Relaxed surfaces of Mg2Sn (P-62m)

Miller indices refer to the conventional cell with roughly a = 7.3 Å, c = 4.5 Å. A slab's termination, or an adsorbate's site, needn't be the most stable one. Unless it was free, the lattice is the bulk crystal's, which may come from another functional.

A (10-11) slab (36 Mg and 18 Sn atoms), relaxed in r2SCAN with the first 20 atoms held:
54
Lattice="8.6917 0 0 2.1658 13.5757 0 0 0 25.1575" pbc="T T F"
Mg 8.938 2.261 10.772
Mg 5.675 9.049 10.772
Mg 3.483 3.361 11.12
Mg 8.912 10.149 11.12
Mg 5.675 5.835 11.699
Mg 2.412 12.623 11.699
Sn 6.512 3.13 11.977
Sn 3.249 9.918 11.977
Sn 2.166 1.041 12.579
Mg 8.912 5.089 12.579
Sn 7.595 7.829 12.579
Mg 5.649 11.877 12.579
Sn 3.249 5.74 13.181
Sn 8.678 12.528 13.181
Mg 4.922 1.295 13.459
Mg 1.659 8.083 13.459
Mg 8.223 1.461 14.037
Mg 4.96 8.249 14.037
Mg 2.412 3.302 14.385
Mg 7.841 10.09 14.385
Mg 7.007 1.713 7.592
Mg 1.531 2.5 7.915
Mg 7.123 9.215 7.987
Mg 3.622 4.967 8.228
Mg 8.995 11.648 8.297
Sn 4.421 2.288 8.411
Sn 9.982 9.032 8.506
Sn 0.117 0.013 8.768
Sn 5.51 6.936 8.767
Mg 3.46 10.875 9.112
Mg 6.736 4.307 9.21
Sn 6.415 11.527 9.541
Sn 1.136 4.757 9.648
Mg 2.802 0.317 9.796
Mg 8.268 7.096 9.849
Mg 2.945 7.322 10.281
Mg 6.086 0.415 10.432
Mg 2.363 11.173 14.688
Mg 5.505 4.331 14.848
Mg 7.671 6.786 15.292
Mg 2.395 0.112 15.36
Sn 8.663 4.187 15.59
Sn 5.414 11.027 15.607
Mg 2.307 6.098 16.034
Mg 7.677 13.156 15.958
Sn 4.207 2.165 16.404
Sn 9.601 8.705 16.386
Sn 5.101 6.682 16.626
Sn 8.494 0.018 16.754
Mg 3.666 9.088 16.815
Mg 6.935 2.362 16.958
Mg 1.444 2.382 17.243
Mg 6.755 9.034 17.159
Mg 9.491 11.192 17.51

A (20-21) slab (24 Mg and 12 Sn atoms), relaxed in r2SCAN with the first 15 atoms held:
36
Lattice="7.5314 0 0 3.7657 10.8554 0 0 0 23.9464" pbc="T T F"
Sn 3.766 6.509 10.636
Mg 9.777 9.274 10.568
Mg 8.497 6.207 11.037
Mg 0.966 0.729 11.104
Mg 3.04 3.468 11.07
Sn 7.531 3.468 11.07
Sn 3.766 0.428 11.505
Mg 6.011 8.518 11.573
Mg 5.6 5.202 12.374
Mg 6.011 1.886 13.175
Sn 3.766 9.977 13.243
Mg 8.497 9.676 13.644
Mg 8.497 4.197 13.711
Mg 3.04 6.937 13.677
Sn 7.531 6.937 13.677
Mg 9.666 8.797 7.315
Mg 2.617 5.804 8.019
Sn 3.773 3.117 8.076
Sn 3.807 10.822 8.329
Mg 4.802 8.112 8.43
Mg 1.061 2.623 8.489
Mg 6.787 10.802 8.706
Sn 7.553 7.727 8.79
Mg 5.813 5.019 9.101
Mg 5.629 1.657 9.67
Sn 3.764 3.708 13.988
Mg 2.204 1.023 14.427
Mg 5.647 8.711 15.147
Mg 5.879 5.177 15.594
Sn 7.65 2.676 16.022
Mg 10.555 10.568 15.997
Mg 4.832 2.183 16.228
Mg 8.713 7.866 16.244
Mg 2.363 4.592 16.45
Sn 7.594 10.444 16.469
Sn 3.841 7.058 16.626

A (11-22) slab (36 Mg and 18 Sn atoms), relaxed in r2SCAN with the first 22 atoms held:
54
Lattice="8.6917 0 0 0 13.0447 0 0 0 25.9952" pbc="T T F"
Mg 8.185 6.522 10.714
Mg 3.483 2.633 10.92
Mg 3.483 10.412 10.92
Mg 2.795 6.522 11.316
Sn 2.166 0 11.678
Sn 6.512 2.174 11.678
Sn 6.512 10.871 11.678
Mg 5.675 4.85 12.16
Mg 5.675 8.195 12.16
Mg 4.922 0 12.594
Mg 0.22 3.89 12.799
Mg 0.22 9.155 12.799
Mg 8.223 0 13.196
Sn 3.249 4.348 13.558
Sn 7.595 6.522 13.558
Sn 3.249 8.696 13.558
Mg 2.412 1.673 14.04
Mg 2.412 11.372 14.04
Mg 1.659 6.522 14.474
Mg 5.649 2.633 14.679
Mg 5.649 10.412 14.679
Mg 4.96 6.522 15.076
Sn 0.463 0 7.616
Mg 1.86 2.482 7.687
Mg 1.86 10.562 7.687
Mg 6.389 0 7.995
Sn 4.728 2.32 8.125
Sn 4.728 10.725 8.125
Mg 3.59 4.836 8.522
Mg 3.59 8.209 8.522
Mg 3.183 0 8.934
Mg 6.799 3.935 9.286
Mg 6.799 9.11 9.286
Sn 5.447 6.522 9.742
Sn 1.061 4.339 9.798
Sn 1.061 8.706 9.798
Mg 0.215 1.562 10.175
Mg 0.215 11.483 10.175
Sn 4.437 0 15.392
Sn 8.669 2.162 15.41
Sn 8.669 10.883 15.41
Mg 7.75 4.793 15.982
Mg 7.75 8.252 15.982
Mg 7.086 0 16.34
Mg 2.226 4.086 16.383
Mg 2.226 8.959 16.383
Mg 1.596 0 16.762
Sn 5.124 4.252 17.337
Sn 5.124 8.793 17.337
Sn 0.811 6.522 17.542
Mg 4.067 1.616 17.758
Mg 4.067 11.429 17.758
Mg 3.54 6.522 18.065
Mg 6.659 6.522 18.348
